Relaxed surfaces of Nb3NiSi3 (C2/m)

Miller indices refer to the conventional cell with roughly a = 9.5 Å, b = 3.6 Å, c = 12.4 Å, beta = 110.2°. A slab's termination, or an adsorbate's site, needn't be the most stable one. Unless it was free, the lattice is the bulk crystal's, which may come from another functional.

A (113) slab (30 Nb, 10 Ni and 30 Si atoms), relaxed in PBEsol:
70
Lattice="5.0896 0 0 -0.0996 16.4979 0 0 0 25.6032" pbc="T T F"
Si 1.38 3.449 7.315
Si 2.539 8.302 7.44
Si 3.763 13.126 7.605
Ni 5.023 1.741 7.698
Nb 2.53 5.802 7.855
Ni 5.047 5.129 8.098
Si 1.111 10.053 8.114
Nb 3.708 10.615 8.086
Nb 4.972 15.454 8.088
Si 3.592 3.428 8.309
Nb 4.976 7.771 8.309
Si 2.403 14.936 8.343
Nb 2.432 1.046 8.384
Nb 1.105 12.617 8.499
Si 0.091 0.978 9.721
Si 1.083 5.967 9.874
Nb 1.256 3.408 10.001
Si 2.37 10.86 10.143
Nb 2.343 8.288 10.179
Ni 3.51 15.934 10.211
Nb 3.648 13.145 10.315
Ni 3.792 2.652 10.483
Nb 3.596 5.348 10.488
Nb 4.878 10.257 10.726
Nb 0.997 15.151 10.681
Si 4.789 7.649 10.824
Si 2.229 1.129 10.977
Si 1.044 12.573 11.049
Si 4.931 3.576 12.194
Si 3.81 15.026 12.188
Nb 5.032 1.007 12.399
Nb 1.09 5.899 12.48
Si 1.184 8.502 12.5
Nb 2.398 10.786 12.692
Ni 2.204 13.588 12.67
Ni 2.5 0.159 12.933
Nb 2.306 2.961 12.911
Si 3.52 5.245 13.103
Nb 3.614 7.848 13.123
Nb 4.761 12.739 13.204
Si 4.863 10.171 13.409
Si 0.794 15.218 13.416
Si 3.66 1.174 14.554
Si 2.475 12.617 14.626
Si 5.005 6.097 14.779
Nb 4.915 3.49 14.878
Nb 3.608 15.094 14.923
Nb 1.107 8.398 15.115
Ni 0.912 11.095 15.121
Nb 1.056 0.601 15.289
Nb 2.361 5.459 15.424
Ni 1.095 14.31 15.392
Si 2.334 2.887 15.46
Nb 3.448 10.338 15.603
Si 3.621 7.779 15.729
Si 4.613 12.768 15.882
Nb 3.599 1.129 17.104
Nb 2.272 12.7 17.22
Nb 4.817 5.976 17.294
Si 1.112 10.319 17.295
Si 2.202 15.309 17.26
Nb 0.996 3.132 17.518
Si 3.593 3.693 17.489
Ni 4.746 8.618 17.506
Nb 4.722 14.79 17.516
Nb 2.174 7.944 17.749
Ni 4.77 12.006 17.905
Si 0.941 0.62 17.998
Si 2.165 5.445 18.163
Si 3.324 10.298 18.289

A (11-3) slab (48 Nb, 16 Ni and 48 Si atoms), relaxed in PBEsol:
112
Lattice="10.1792 0 0 2.3054 14.4981 0 0 0 25.7227" pbc="T T F"
Si 1.665 4.483 7.424
Si 3.694 5.749 7.496
Si 9.992 9.504 7.83
Si 4.94 9.636 7.837
Nb 1.285 7.205 7.862
Nb 6.284 7.317 7.918
Si 1.417 0.032 8.394
Si 8.808 14.488 8.435
Ni 8.902 7.489 8.456
Ni 3.765 7.775 8.451
Nb 10.009 12.038 8.63
Nb 4.913 12.1 8.642
Ni 10.041 4.93 8.704
Nb 7.42 10.022 8.719
Nb 2.265 10.078 8.749
Ni 5.221 4.755 8.828
Si 7.403 12.628 8.811
Si 2.311 12.665 8.791
Nb 1.34 2.503 9.119
Nb 6.439 2.418 9.234
Nb 8.924 0.41 9.35
Si 3.853 3.044 9.345
Si 8.928 3.064 9.318
Nb 3.853 0.41 9.368
Nb 7.569 5.265 9.771
Nb 2.45 5.208 9.885
Si 5.166 6.611 10.067
Si 10.296 6.604 10.082
Si 7.387 7.859 10.134
Si 2.263 7.86 10.156
Nb 5.01 9.269 10.452
Nb 10.11 9.251 10.459
Si 3.544 11.496 10.636
Si 8.641 11.483 10.648
Nb 3.551 14.078 11.086
Nb 8.633 14.064 11.138
Si 10.194 1.922 11.188
Nb 11.179 12.091 11.24
Si 5.072 1.912 11.253
Nb 6.086 12.079 11.256
Ni 2.49 9.66 11.409
Ni 7.566 9.656 11.388
Nb 10.212 4.435 11.618
Nb 5.11 4.454 11.638
Ni 3.663 6.815 11.659
Ni 8.757 6.812 11.651
Si 8.749 0.129 11.848
Si 3.648 0.103 11.872
Nb 2.495 2.455 11.91
Nb 7.596 2.474 11.86
Si 7.578 5.055 12.348
Si 2.49 5.05 12.411
Nb 6.198 7.245 12.51
Nb 11.28 7.238 12.528
Si 3.935 8.622 12.866
Si 9.013 8.625 12.858
Si 5.97 9.924 12.865
Si 11.048 9.927 12.857
Nb 3.703 11.311 13.195
Nb 8.785 11.304 13.213
Si 2.313 13.499 13.312
Si 7.405 13.494 13.375
Nb 10.182 1.596 13.813
Nb 5.082 1.577 13.862
Si 3.928 3.922 13.874
Si 9.029 3.948 13.851
Ni 6.225 11.737 14.072
Ni 11.319 11.734 14.064
Nb 4.77 14.114 14.104
Nb 9.873 14.095 14.084
Ni 2.314 8.889 14.314
Ni 7.417 8.893 14.335
Si 2.483 2.129 14.534
Si 7.606 2.139 14.47
Nb 3.803 6.458 14.483
Nb 8.897 6.47 14.467
Nb 1.253 4.471 14.637
Nb 6.35 4.485 14.584
Si 1.26 7.053 15.087
Si 6.342 7.066 15.075
Nb 4.872 9.298 15.263
Nb 9.973 9.28 15.27
Si 2.541 10.689 15.567
Si 7.595 10.69 15.588
Si 4.686 11.945 15.641
Si 9.817 11.938 15.656
Nb 2.354 13.341 15.838
Nb 7.414 13.284 15.952
Si 3.75 0.987 16.405
Si 8.825 1.007 16.378
Nb 3.753 3.641 16.373
Nb 8.824 3.641 16.355
Nb 6.239 1.633 16.489
Nb 1.159 1.548 16.604
Si 2.493 5.884 16.931
Si 7.58 5.921 16.912
Ni 9.761 13.794 16.895
Nb 2.539 8.471 16.974
Nb 7.563 8.528 17.004
Ni 4.941 13.619 17.019
Nb 10.07 6.449 17.081
Nb 4.973 6.511 17.093
Si 1.081 4.019 17.328
Si 6.175 4.061 17.288
Ni 11.217 10.774 17.272
Ni 6.08 11.06 17.267
Nb 8.699 11.232 17.805
Si 10.043 8.913 17.886
Si 4.991 9.045 17.893
Nb 3.518 11.344 17.861
Si 11.289 12.8 18.226
Si 3.139 14.066 18.299

A (11-4) slab (30 Nb, 10 Ni and 30 Si atoms), relaxed in PBEsol:
70
Lattice="5.0896 0 0 1.0097 16.7462 0 0 0 25.836" pbc="T T F"
Ni 5.188 4.467 7.585
Si 2.424 16.474 7.748
Si 2.313 7.69 7.946
Si 3.64 11.587 7.892
Si 5.239 6.635 7.979
Nb 1.33 2.228 8.148
Si 3.803 2.831 8.081
Nb 2.468 5.081 8.267
Nb 4.993 9.273 8.259
Nb 3.612 14.135 8.326
Si 1.004 14.722 8.396
Nb 3.843 0.278 8.606
Nb 1.01 12.173 8.711
Ni 2.494 9.765 8.76
Ni 3.74 6.999 9.667
Nb 5.135 4.691 10.122
Si 5.059 2.093 10.203
Si 0.975 10.21 10.414
Si 2.243 13.873 10.399
Nb 1.149 7.542 10.469
Nb 3.705 11.644 10.532
Nb 2.246 16.492 10.487
Si 3.901 8.992 10.579
Nb 2.497 2.732 10.742
Si 2.539 5.385 10.746
Nb 4.788 14.554 10.902
Si 3.66 0.404 11.113
Ni 1.179 12.165 11.41
Ni 2.355 9.429 12.072
Si 3.902 4.483 12.457
Nb 3.841 7.072 12.469
Nb 5.047 2.159 12.803
Si 4.668 12.678 12.815
Si 1.003 16.267 12.78
Nb 4.898 9.978 12.881
Nb 1.245 5.164 13.033
Si 2.633 11.391 13.021
Nb 2.404 14.091 12.955
Si 1.209 7.802 13.056
Nb 2.451 0.251 13.367
Si 2.39 2.84 13.379
Ni 4.946 14.64 13.764
Ni 1.034 11.904 14.426
Si 2.632 6.919 14.723
Nb 2.514 9.515 14.934
Si 3.753 1.938 15.09
Nb 3.795 4.591 15.094
Nb 5.056 7.577 15.349
Nb 3.597 12.425 15.304
Si 3.4 15.077 15.257
Si 5.059 10.196 15.437
Si 1.237 13.859 15.422
Nb 1.063 16.527 15.367
Si 1.233 5.229 15.633
Nb 1.157 2.631 15.714
Ni 2.552 0.324 16.169
Nb 1.202 11.896 17.125
Ni 4.808 14.304 17.076
Nb 2.449 7.045 17.23
Si 1.208 9.347 17.44
Nb 3.69 9.934 17.51
Nb 3.824 2.242 17.569
Nb 2.309 14.796 17.577
Nb 4.962 5.095 17.688
Si 2.489 4.492 17.755
Si 1.053 0.688 17.857
Si 3.662 12.482 17.944
Si 4.989 16.379 17.89
Si 4.878 7.595 18.088
Ni 1.105 2.855 18.251

A (001) slab (6 Nb, 2 Ni and 6 Si atoms), relaxed in PBEsol:
14
Lattice="3.6317 0 0 1.8159 4.7547 0 0 0 24.6473" pbc="T T F"
Si 1.816 0.552 7.208
Nb 1.816 3.249 7.659
Nb 3.632 1.387 9.107
Si 3.632 4.056 9.227
Nb 1.816 3.233 10.899
Ni 1.816 0.511 11.096
Si 3.632 1.513 11.817
Si 3.632 3.729 12.83
Ni 1.816 4.731 13.552
Nb 1.816 2.009 13.748
Si 3.632 1.186 15.42
Nb 3.632 3.855 15.54
Nb 1.816 1.993 16.988
Si 1.816 4.69 17.439

A (310) slab (30 Nb, 10 Ni and 30 Si atoms), relaxed in PBEsol:
70
Lattice="7.2307 0 0 -2.8062 12.067 0 0 0 25.8603" pbc="T T F"
Si 2.77 1.749 7.412
Si 2.237 5.418 7.87
Si 0.755 11.635 7.895
Nb -1.874 12.046 7.87
Ni 4.39 6.022 8.014
Nb 5.357 1.523 8.099
Si 5.661 4.175 8.267
Nb 0.802 3.208 8.497
Nb -0.051 6.354 8.455
Si 4.227 9.791 8.47
Ni 3.499 3.562 8.56
Nb 2.451 7.859 9.032
Si 5.201 7.783 9.122
Nb -0.226 9.653 9.227
Si -0.053 1.16 9.831
Nb 2.508 11.331 9.855
Nb 2.683 0.977 10.065
Ni 1.782 5.458 10.145
Si -1.945 11.128 10.327
Si -0.301 4.684 10.397
Nb 4.443 5.653 10.496
Nb 5.252 2.621 10.64
Si 2.8 3.537 10.721
Si 1.554 9.151 11.001
Ni 0.775 2.774 11.097
Nb -0.225 7.252 11.185
Nb 4.316 8.979 11.36
Si 2.519 7.053 11.547
Si 4.427 0.533 12.006
Nb -0.187 10.673 12.181
Nb -0.037 0.35 12.384
Ni -1.011 4.893 12.477
Si 2.618 10.532 12.614
Si 4.201 4.053 12.692
Nb 1.696 4.979 12.842
Nb 2.531 1.998 13.018
Si 0.027 2.923 13.169
Si -1.197 8.511 13.246
Ni 5.238 2.084 13.383
Nb 4.264 6.627 13.477
Nb 1.608 8.371 13.679
Si -0.199 6.443 13.854
Si -1.098 11.991 14.313
Nb 4.336 10.065 14.501
Nb 1.646 11.791 14.676
Ni 3.453 4.203 14.764
Si -0.132 9.893 14.86
Si 1.427 3.44 15.14
Nb 6.207 4.355 15.22
Nb -0.215 1.323 15.364
Si 4.528 2.293 15.463
Si 3.366 7.915 15.533
Ni 2.445 1.519 15.715
Nb 1.544 6 15.795
Si 4.28 5.817 16.029
Nb -1.087 7.712 16.006
Nb 1.647 9.391 16.633
Si 3.451 11.261 16.738
Nb -1.03 11.185 16.829
Ni 0.729 3.415 17.301
Nb 4.278 0.622 17.406
Nb 3.426 3.769 17.363
Si 4.425 9.253 17.391
Si 5.797 2.802 17.593
Ni -0.162 0.955 17.846
Nb -1.129 5.454 17.761
Si 1.991 1.559 17.99
Nb 3.295 6.997 17.991
Si 0.666 7.409 17.966
Si 1.457 5.228 18.449

A (20-1) slab (18 Nb, 6 Ni and 18 Si atoms), relaxed in PBEsol:
42
Lattice="3.6317 0 0 1.8159 11.641 0 0 0 28.3766" pbc="T T F"
Ni 1.816 7.22 7.492
Si 1.816 10.508 7.822
Si 3.632 2.344 7.904
Si 3.632 6.06 8.136
Nb 3.632 8.832 8.482
Nb 1.816 0.619 8.558
Nb 1.816 4.048 8.636
Nb 1.816 6.972 10.039
Si 3.632 4.987 10.35
Nb 3.632 2.287 10.546
Nb 1.816 10.37 10.466
Si 1.816 0.516 11.092
Si 3.632 8.524 11.052
Ni 1.816 4.265 11.409
Ni 3.632 6.553 12.083
Si 1.816 2.333 12.601
Si 3.632 10.314 12.6
Si 1.816 5.847 13.091
Nb 1.816 8.536 13.123
Nb 3.632 0.472 13.203
Nb 3.632 3.911 13.518
Nb 3.632 6.735 14.859
Nb 3.632 10.175 15.173
Nb 1.816 2.11 15.253
Si 1.816 4.799 15.286
Si 3.632 0.332 15.777
Si 1.816 8.313 15.776
Ni 3.632 4.093 16.293
Ni 1.816 6.381 16.967
Si 3.632 2.122 17.324
Si 1.816 10.13 17.285
Nb 3.632 8.359 17.831
Nb 1.816 0.276 17.911
Si 3.632 5.66 18.027
Nb 1.816 3.675 18.338
Nb 1.816 6.598 19.74
Nb 1.816 10.027 19.818
Nb 3.632 1.815 19.895
Si 3.632 4.587 20.241
Si 3.632 8.302 20.472
Si 1.816 0.139 20.555
Ni 1.816 3.427 20.884

A (31-1) slab (30 Nb, 10 Ni and 30 Si atoms), relaxed in PBEsol:
70
Lattice="7.2307 0 0 1.6883 11.6602 0 0 0 25.7404" pbc="T T F"
Si 6.942 10.752 7.363
Si 4.935 6.32 7.51
Ni 7.086 6.934 7.568
Si 5.401 2.716 7.74
Nb 2.648 7.332 7.904
Si 1.129 5.168 8.153
Nb 5.173 8.928 8.215
Nb 2.495 10.68 8.173
Si 7.909 8.875 8.302
Nb 0.856 2.512 8.427
Nb 3.551 0.811 8.516
Si 6.278 0.759 8.649
Nb 3.492 4.269 8.556
Ni 6.207 4.663 8.583
Ni 4.512 6.79 9.741
Si 4.299 10.564 9.924
Si 2.43 6.071 10.147
Nb 7.185 7.054 10.071
Si 2.686 2.491 10.226
Nb 7.076 10.494 10.266
Nb 2.506 8.751 10.412
Nb 5.461 2.414 10.513
Nb 0.818 0.641 10.69
Si 5.53 5.036 10.709
Nb 0.753 4.095 10.787
Si 5.268 8.632 10.844
Si 3.684 0.594 11.187
Ni 3.505 4.321 11.202
Ni 1.726 6.673 12.151
Si 1.559 10.376 12.219
Si 7.161 2.349 12.538
Si 6.934 5.918 12.532
Nb 4.436 6.85 12.499
Nb 4.303 10.342 12.638
Nb 7.023 8.59 12.808
Nb 2.677 2.223 12.932
Nb 5.397 0.472 13.102
Nb 5.264 3.963 13.241
Si 2.765 4.895 13.208
Si 2.538 8.464 13.202
Si 0.91 0.437 13.522
Ni 0.743 4.14 13.59
Ni 6.195 6.492 14.538
Si 6.016 10.219 14.554
Si 4.432 2.182 14.897
Si 4.169 5.777 15.031
Nb 1.716 6.718 14.954
Nb 1.651 10.172 15.05
Nb 4.239 8.399 15.228
Nb 7.193 2.062 15.328
Nb 2.624 0.319 15.475
Si 7.014 8.322 15.515
Si 7.27 4.742 15.593
Nb 2.515 3.76 15.669
Si 5.401 0.249 15.816
Ni 5.188 4.023 15.999
Si 3.421 10.054 17.092
Ni 3.493 6.15 17.158
Nb 6.208 6.544 17.184
Nb 6.149 10.003 17.224
Nb 1.613 8.301 17.314
Si 1.791 1.938 17.439
Nb 4.526 1.885 17.526
Nb 7.204 0.133 17.567
Si 1.341 5.646 17.588
Nb 7.052 3.481 17.836
Si 4.299 8.097 18
Ni 2.614 3.879 18.173
Si 4.764 4.494 18.23
Si 2.758 0.061 18.378

A (112) slab (24 Nb, 8 Ni and 24 Si atoms), relaxed in PBEsol:
56
Lattice="5.0896 0 0 -1.3953 14.2933 0 0 0 25.7096" pbc="T T F"
Ni -0.113 2.695 7.436
Si 3.506 4.381 7.842
Si 2.473 11.729 8.032
Nb 2.43 1.939 8.141
Nb 3.685 14.1 8.156
Si 1.114 13.63 8.488
Si 1.237 6.968 8.685
Nb 2.394 9.323 8.912
Nb -0.189 11.365 9.007
Si -0.211 8.771 9.053
Nb 1.233 4.499 9.337
Si 0.117 2.06 9.464
Nb 3.671 6.477 9.514
Ni 3.794 3.794 10.012
Ni 3.609 0.645 10.154
Si 2.213 2.406 10.677
Nb 2.355 12.196 10.698
Nb -0.3 14.209 10.764
Si 1.077 9.898 10.917
Nb 1.071 7.369 11.383
Si -0.154 5.043 11.471
Si -0.252 11.727 11.525
Nb 3.59 9.386 11.578
Nb -0.051 2.534 12.101
Si 3.518 6.85 12.066
Si 3.906 0.061 12.257
Nb 2.309 4.564 12.253
Ni 2.498 1.788 12.76
Ni 0.91 12.994 12.95
Si 0.898 0.428 13.453
Nb 1.099 10.218 13.456
Si -0.11 7.932 13.643
Nb 3.459 12.248 13.609
Nb -0.181 5.396 14.132
Si 3.66 3.055 14.185
Si 3.563 9.739 14.239
Nb 2.337 7.414 14.326
Si 2.331 4.884 14.792
Nb 3.708 0.573 14.946
Nb 1.053 2.587 15.011
Si 1.195 12.376 15.033
Ni -0.201 14.138 15.555
Ni -0.385 10.989 15.698
Nb -0.262 8.305 16.196
Si 3.291 12.722 16.246
Nb 2.176 10.283 16.373
Nb 3.597 3.418 16.703
Si 3.619 6.011 16.657
Nb 1.015 5.459 16.798
Si 2.171 7.815 17.025
Si 2.294 1.153 17.221
Nb 4.812 0.683 17.554
Nb 0.978 12.844 17.569
Si 0.935 3.054 17.677
Si -0.097 10.402 17.868
Ni 3.521 12.087 18.274

A (31-4) slab (30 Nb, 10 Ni and 30 Si atoms), relaxed in PBEsol:
70
Lattice="7.2307 0 0 0.7107 13.2452 0 0 0 24.5965" pbc="T T F"
Si 1.054 5.096 7.537
Nb 2.782 9.326 7.71
Si 5.337 9.48 7.66
Ni 4.589 7.149 7.788
Si 1.651 11.651 7.827
Nb 6.513 0.346 8.123
Si 1.936 0.607 8.089
Nb 7.125 7.593 8.131
Si 5.458 2.74 8.245
Ni 6.18 4.866 8.195
Nb 3.521 4.519 8.268
Si 2.429 6.852 8.336
Nb 4.27 11.727 8.62
Nb 0.904 2.832 8.949
Nb 7.038 10.397 9.452
Si 5.486 6.339 9.673
Nb 3.599 1.463 9.91
Si 2.448 10.56 9.918
Ni 1.795 8.347 9.96
Nb 4.43 8.784 10.106
Si 6.041 12.754 10.141
Nb 0.762 5.59 10.233
Si 6.308 1.701 10.315
Ni 3.437 5.989 10.419
Nb 1.564 12.989 10.459
Si 2.675 3.868 10.558
Si 6.966 8.029 10.694
Nb 5.393 4.01 10.891
Nb 4.265 11.571 11.56
Si 2.756 7.502 11.833
Nb 0.861 2.586 11.986
Ni 6.229 9.616 12.023
Si 7.045 11.697 11.982
Si 2.593 0.647 12.186
Nb 5.277 6.739 12.337
Nb 1.687 9.934 12.26
Si 3.66 2.781 12.411
Nb 5.392 0.842 12.611
Si 7.149 4.976 12.614
Ni 0.735 7.057 12.573
Si 4.207 9.171 12.764
Nb 2.698 5.102 13.036
Nb 1.571 12.663 13.705
Si 7.229 8.644 13.903
Si 4.289 12.805 14.038
Nb 5.399 3.684 14.138
Ni 3.526 10.684 14.178
Si 7.176 1.726 14.282
Nb 6.202 11.083 14.363
Si 0.923 3.919 14.455
Nb 2.534 7.889 14.491
Ni 5.168 8.326 14.637
Nb 2.654 1.965 14.687
Si 4.516 6.113 14.678
Si 1.478 10.334 14.923
Nb 7.156 6.276 15.145
Nb 5.349 0.596 15.647
Nb 2.694 4.945 15.977
Si 4.534 9.821 16.26
Nb 3.443 12.154 16.328
Si 0.795 0.688 16.351
Ni 0.783 11.807 16.401
Si 4.317 2.821 16.508
Nb 6.971 3.082 16.474
Nb 7.069 9.08 16.465
Si 5.313 5.022 16.77
Ni 2.374 9.524 16.808
Si 1.627 7.193 16.936
Nb 4.182 7.347 16.886
Si 5.91 11.577 17.06

A (31-3) slab (30 Nb, 10 Ni and 30 Si atoms), relaxed in PBEsol:
70
Lattice="7.2307 0 0 3.4468 12.283 0 0 0 26.3862" pbc="T T F"
Ni 4.334 7.524 7.721
Nb 9.761 9.412 7.715
Si 5.154 9.711 7.708
Si 2.174 6.794 7.908
Nb 7.081 7.928 7.908
Si 8.848 11.743 8.298
Nb 3.731 1.314 8.848
Si 6.403 1.591 8.84
Si 5.588 6.052 8.943
Nb 4.21 11.716 9.044
Si 2.697 3.62 9.399
Nb 7.952 5.332 9.616
Ni 3.46 5.741 9.554
Nb 7.001 10.191 9.592
Ni 8.99 8.073 9.815
Nb 4.41 8.527 10.025
Nb 5.381 3.598 10.087
Si 9.662 10.28 10.114
Si 6.889 7.631 10.417
Si 2.573 0.105 10.698
Nb 0.839 2.073 10.803
Nb 5.342 0.296 11.046
Si 3.565 2.231 11.24
Si 2.82 6.901 11.386
Si 7.181 4.329 11.828
Nb 5.261 6.079 11.803
Nb 4.253 10.975 11.933
Ni 7.996 6.422 12.029
Ni 6.231 9.001 12.011
Nb 2.685 4.407 12.173
Nb 8.935 9.253 12.312
Si 7.048 11.044 12.329
Si 4.233 8.413 12.726
Si 7.079 0.886 12.912
Nb 5.362 2.834 13.028
Nb 2.65 1.005 13.358
Si 0.932 2.953 13.474
Si 7.226 7.709 13.66
Si 4.41 5.078 14.058
Nb 2.523 6.869 14.074
Nb 8.773 11.715 14.213
Ni 5.227 7.121 14.375
Ni 3.462 9.699 14.357
Nb 7.205 5.146 14.453
Nb 6.197 10.043 14.583
Si 4.277 11.793 14.559
Si 8.639 9.221 15
Si 4.446 1.608 15.147
Nb 2.67 3.543 15.341
Nb 7.172 1.766 15.583
Si 5.438 3.734 15.689
Si 4.57 8.491 15.969
Nb 2.63 0.24 16.299
Si 1.797 5.842 16.272
Nb 7.049 7.595 16.361
Ni 2.469 8.049 16.571
Nb 4.457 5.931 16.794
Ni 7.999 10.381 16.832
Nb 3.506 10.79 16.771
Si 5.314 0.219 16.987
Nb 7.248 4.406 17.343
Si 5.871 10.07 17.443
Si 1.609 2.248 17.546
Nb 4.28 2.525 17.539
Si 2.61 4.379 18.088
Nb 4.377 8.194 18.478
Si 9.284 9.328 18.478
Si 6.304 6.411 18.678
Nb 8.928 6.71 18.671
Ni 7.124 8.598 18.665

A (11-5) slab (30 Nb, 10 Ni and 30 Si atoms), relaxed in PBEsol:
70
Lattice="5.0896 0 0 -0.286 19.3313 0 0 0 24.9871" pbc="T T F"
Si 2.5 3.164 7.549
Nb 2.525 5.66 7.788
Si -0.047 6.597 7.899
Ni 3.709 15.389 8.093
Si 0.833 18.656 8.087
Nb 3.817 0.907 8.201
Si 3.76 17.595 8.219
Nb 4.942 3.922 8.323
Ni 1.299 1.499 8.634
Nb 0.987 16.091 8.701
Si -0.085 10.668 8.848
Si 2.306 13.826 8.78
Nb -0.176 13.212 8.925
Nb 2.336 11.364 9.641
Nb 1.068 8.389 9.658
Si 1.09 5.762 9.83
Si 3.546 9.068 9.776
Ni 2.268 18.16 9.868
Si 4.871 2.126 10.225
Nb 2.528 3.536 10.182
Nb 3.594 6.507 10.219
Si 2.705 0.911 10.541
Nb 3.667 15.929 10.57
Nb 4.752 18.819 10.594
Ni -0.017 4.197 10.991
Si 3.566 13.361 10.994
Si 1.053 16.704 11.119
Nb 1.003 14.056 11.411
Nb 4.81 11.066 11.573
Si 4.825 8.481 11.819
Ni 1.16 1.546 11.963
Si 2.141 11.801 12.114
Si 3.453 4.874 12.319
Nb 1.186 6.332 12.313
Nb 2.259 9.217 12.301
Nb 3.711 2.16 12.674
Si 1.444 3.618 12.668
Nb 2.352 18.606 12.686
Si 2.47 16.022 12.873
Ni 3.737 6.945 13.024
Si 0.072 0.011 13.168
Nb -0.2 16.756 13.414
Nb 3.607 13.767 13.576
Si 3.558 11.119 13.869
Ni 4.914 4.295 13.996
Si 1.045 14.462 13.994
Si 2.192 7.581 14.446
Nb 4.948 9.004 14.393
Nb 0.944 11.894 14.417
Nb 1.303 1.985 14.768
Nb 2.368 4.956 14.805
Si 0.026 6.366 14.763
Ni 2.343 9.663 15.12
Si 3.807 2.73 15.157
Si 1.065 18.755 15.211
Nb 3.829 0.103 15.329
Nb 2.274 16.459 15.346
Nb 4.787 14.611 16.062
Si 4.696 17.155 16.14
Si 2.305 13.996 16.207
Nb 3.624 11.731 16.287
Ni 3.598 6.992 16.353
Nb -0.045 4.57 16.665
Nb 1.08 7.584 16.786
Si 0.851 10.228 16.768
Si 3.778 9.167 16.9
Ni 0.902 12.434 16.894
Si 4.944 1.894 17.088
Nb 2.371 2.831 17.199
Si 2.397 5.327 17.438

A (11-3) slab (24 Nb, 8 Ni and 24 Si atoms), relaxed in PBEsol with the first 23 atoms held:
56
Lattice="5.0896 0 0 2.3054 14.4981 0 0 0 25.374" pbc="T T F"
Si 3.608 11.457 10.6
Nb 3.566 14.052 11.072
Si 5.191 1.891 11.204
Nb 6.094 12.096 11.308
Ni 2.468 9.694 11.369
Ni 3.632 6.829 11.632
Nb 5.095 4.428 11.693
Si 3.692 0.134 11.797
Nb 2.533 2.472 11.929
Si 2.491 5.067 12.401
Nb 6.173 7.234 12.541
Si 3.902 8.644 12.833
Si 5.991 9.905 12.889
Nb 3.721 11.315 13.182
Si 2.312 13.482 13.322
Nb 5.055 1.579 13.794
Si 3.896 3.917 13.926
Nb 4.798 14.121 14.03
Ni 6.261 11.72 14.09
Nb 3.8 6.454 14.415
Ni 2.336 8.855 14.354
Si 2.396 2.16 14.519
Nb 1.237 4.497 14.651
Si 1.724 4.333 7.43
Si 3.543 5.805 7.414
Si 4.976 9.602 7.827
Nb 1.247 7.216 7.866
Si 3.756 14.478 8.356
Ni 3.793 7.745 8.455
Nb 4.95 12.074 8.615
Ni 5.061 4.807 8.739
Nb 2.322 10.05 8.714
Si 2.34 12.639 8.814
Nb 1.371 2.409 9.125
Nb 3.87 0.405 9.323
Si 3.864 3.023 9.371
Nb 2.463 5.207 9.866
Si 5.18 6.577 10.083
Si 2.249 7.86 10.14
Nb 5.02 9.242 10.445
Si 1.245 7.059 15.102
Nb 4.881 9.292 15.258
Si 2.533 10.686 15.555
Si 4.714 11.961 15.628
Nb 2.339 13.316 15.91
Si 3.695 0.972 16.397
Nb 3.71 3.631 16.399
Nb 1.11 1.573 16.527
Si 2.487 5.913 16.929
Ni 4.705 13.693 16.943
Nb 2.525 8.522 17.002
Nb 4.972 6.49 17.102
Ni 6.101 11.011 17.236
Si 1.064 4.033 17.314
Nb 3.575 11.227 17.77
Si 5.032 9 17.883

A (111) slab (24 Nb, 8 Ni and 24 Si atoms), relaxed in PBEsol with the first 21 atoms held:
56
Lattice="5.0896 0 0 2.3986 12.6268 0 0 0 27.7225" pbc="T T F"
Si 2.491 0.617 11.701
Si 5.198 3.377 11.879
Ni 3.763 5.172 12.043
Nb 3.636 11.015 12.349
Nb 6.158 8.956 12.524
Ni 3.632 2.172 12.831
Si 2.197 3.967 12.995
Si 4.904 6.727 13.173
Si 3.499 8.624 13.392
Nb 1.083 1.594 13.64
Nb 6.198 12.21 13.917
Nb 2.3 6.44 14.082
Nb 5.016 4.429 14.359
Si 4.999 10.026 14.606
Si 3.594 11.923 14.826
Si 3.902 2.056 15.004
Ni 2.468 3.851 15.168
Nb 2.34 9.695 15.474
Nb 4.862 7.635 15.65
Ni 2.336 0.852 15.956
Si 0.901 2.647 16.12
Nb 3.617 4.269 7.635
Si 1.132 4.71 7.939
Nb 1.349 2.126 8.064
Nb 2.593 6.843 8.272
Si 2.471 12.445 8.312
Si 3.854 1.814 8.357
Ni 5.091 6.427 8.806
Nb 4.912 12.362 9.338
Ni 5.019 3.513 9.66
Nb 2.348 10.318 9.68
Si 3.482 5.251 9.922
Si 6.206 8.041 9.968
Si 4.816 9.893 10.034
Nb 2.427 2.884 10.486
Nb 5.08 0.92 10.81
Nb 3.583 7.739 10.953
Nb 1.204 5.735 11.183
Si 6.219 11.333 11.54
Si 3.63 5.399 16.251
Si 2.284 7.306 16.465
Nb 4.897 0.289 16.784
Nb 4.809 10.888 16.994
Nb 1.021 5.091 17.17
Nb 3.722 3.139 17.501
Si 3.565 8.811 17.993
Si 2.104 10.661 18.082
Si 2.674 0.647 18.195
Ni 1.188 2.407 18.303
Nb 6.048 8.321 18.264
Nb 3.613 6.287 18.616
Ni 3.27 12.352 19.002
Si 4.569 1.426 19.45
Si 2.234 4.101 19.514
Si 6.086 6.169 19.619
Nb 4.746 3.946 19.93
